Relaxed surfaces of Ge4Se3 (P-31m)

Miller indices refer to the conventional cell with roughly a = 7.0 Å, c = 9.4 Å. A slab's termination, or an adsorbate's site, needn't be the most stable one. Unless it was free, the lattice is the bulk crystal's, which may come from another functional.

A (0001) slab (16 Ge and 12 Se atoms), relaxed in r2SCAN:
28
Lattice="7.0028 0 0 -3.5014 6.0646 0 0 0 29.4107" pbc="T T F"
Ge 0 0 6.476
Se 2.311 0 7.433
Se -1.156 2.002 7.433
Se 2.346 4.063 7.433
Ge 2.32 0 9.758
Ge -1.16 2.009 9.758
Ge 2.342 4.056 9.758
Ge 4.668 0 10.577
Ge 1.168 2.022 10.577
Ge -2.334 4.042 10.577
Se 4.678 0 12.959
Se 1.162 2.013 12.959
Se -2.339 4.052 12.959
Ge 0 0 13.474
Ge 0 0 15.937
Se 2.324 0 16.452
Se -1.162 2.013 16.452
Se 2.339 4.052 16.452
Ge 2.335 0 18.834
Ge -1.168 2.022 18.834
Ge 2.334 4.042 18.834
Ge 4.683 0 19.653
Ge 1.16 2.009 19.653
Ge -2.342 4.056 19.653
Se 4.691 0 21.977
Se 1.156 2.002 21.977
Se -2.346 4.063 21.977
Ge 0 0 22.934
